Relaxed structures: Fm-3m Pt(111) on P-6m2 TaN(10-10)

6 cells of Pt(111) on 5 of TaN(10-10), with [10-1] along [0001]; the film is strained by +3.5% and +1.3% in the plane and −2.9% along its normal. The learned potential PET-MAD placed the film on the substrate, for up to three pairs of terminations. DFT then relaxed up to 6 Å on each side of the interface, with the rest of the substrate held and the rest of the film rigid, and the same atoms of each slab alone.

The interface (N25Pt36Ta25), relaxed in r2SCAN+rVV10:
86
Lattice="2.8808 0 0 0 14.6525 0 0 0 38.4" pbc="T T F"
Ta 0.001 0.002 7.268
Ta 0.001 2.932 7.268
Ta 0.001 5.863 7.268
Ta 0.001 8.793 7.268
Ta 0.001 11.724 7.268
N 1.439 1.467 8.103
N 1.439 4.397 8.103
N 1.439 7.328 8.103
N 1.439 10.258 8.103
N 1.439 13.189 8.103
Ta 0.002 1.466 9.786
Ta 0.002 4.396 9.786
Ta 0.002 7.327 9.786
Ta 0.002 10.257 9.786
Ta 0.002 13.188 9.786
N 1.438 -0.001 10.637
N 1.438 2.929 10.637
N 1.438 5.86 10.637
N 1.438 8.79 10.637
N 1.438 11.721 10.637
Ta 0 0 12.32
Ta 0 2.93 12.32
Ta 0 5.861 12.32
Ta 0 8.791 12.32
Ta 0 11.722 12.32
N 1.44 1.465 13.166
N 1.44 4.396 13.166
N 1.44 7.326 13.166
N 1.44 10.257 13.166
N 1.44 13.187 13.166
Ta 2.875 7.328 14.844
Ta 0.006 1.463 14.88
Ta 2.88 4.397 14.853
Ta 2.876 10.259 14.855
Ta 0.004 13.192 14.882
N 1.447 2.936 15.701
N 1.432 5.868 15.683
N 1.427 8.79 15.685
N 1.443 11.719 15.708
N 1.448 0.001 15.752
Ta 0.006 2.952 17.42
Ta 2.872 5.874 17.394
Ta 2.86 8.781 17.394
Ta 2.873 11.706 17.429
Ta 0.03 0 17.503
N 1.411 4.446 18.017
N 1.446 7.33 18.024
N 1.381 10.21 18.032
N 1.475 1.532 18.067
N 1.467 13.124 18.08
Pt 1.69 2.227 20.038
Pt 0.992 4.792 19.99
Pt 1.864 7.381 20.028
Pt 0.768 9.901 19.986
Pt 1.75 12.421 20.06
Pt 0.246 0.007 20.262
Pt 0.387 3.341 22.242
Pt 0.456 8.26 22.236
Pt 1.951 5.804 22.268
Pt 1.978 10.691 22.264
Pt 0.438 13.064 22.435
Pt 1.798 0.911 22.457
Pt 1.863 4.191 24.483
Pt 0.446 6.61 24.498
Pt 1.898 9.01 24.48
Pt 0.475 11.412 24.541
Pt 0.417 1.771 24.559
Pt 1.886 13.908 24.579
Pt 0.444 0.067 26.709
Pt 1.885 2.509 26.709
Pt 0.444 4.951 26.709
Pt 1.885 7.393 26.709
Pt 0.444 9.835 26.709
Pt 1.885 12.277 26.709
Pt 1.887 0.869 28.889
Pt 0.447 3.311 28.889
Pt 1.887 5.753 28.889
Pt 0.447 8.195 28.889
Pt 1.887 10.637 28.889
Pt 0.447 13.079 28.889
Pt 0.451 1.672 31.108
Pt 1.891 4.114 31.108
Pt 0.451 6.556 31.108
Pt 1.891 8.998 31.108
Pt 0.451 11.44 31.108
Pt 1.891 13.883 31.108

The strained slab of Fm-3m Pt(111) alone (Pt36), relaxed in r2SCAN+rVV10:
36
Lattice="2.8808 0 0 0 14.6525 0 0 0 24" pbc="T T F"
Pt 0.496 0.039 6.53
Pt 1.936 2.481 6.53
Pt 0.495 4.923 6.53
Pt 1.936 7.365 6.53
Pt 0.496 9.807 6.53
Pt 1.936 12.25 6.53
Pt 1.934 0.823 8.753
Pt 0.493 3.265 8.752
Pt 1.933 5.707 8.752
Pt 0.493 8.149 8.753
Pt 1.934 10.591 8.752
Pt 0.494 13.033 8.752
Pt 0.492 1.617 10.918
Pt 1.932 4.059 10.918
Pt 0.491 6.502 10.918
Pt 1.932 8.944 10.918
Pt 0.492 11.386 10.918
Pt 1.932 13.828 10.918
Pt 1.932 2.427 13.09
Pt 0.492 4.87 13.09
Pt 1.932 7.312 13.09
Pt 0.492 9.754 13.09
Pt 1.932 12.196 13.09
Pt 0.492 14.638 13.09
Pt 1.935 0.787 15.27
Pt 0.494 3.229 15.27
Pt 1.935 5.671 15.27
Pt 0.494 8.114 15.27
Pt 1.935 10.556 15.27
Pt 0.494 12.998 15.27
Pt 0.498 1.591 17.489
Pt 1.938 4.033 17.489
Pt 0.498 6.475 17.489
Pt 1.938 8.917 17.489
Pt 0.498 11.359 17.489
Pt 1.938 13.801 17.489
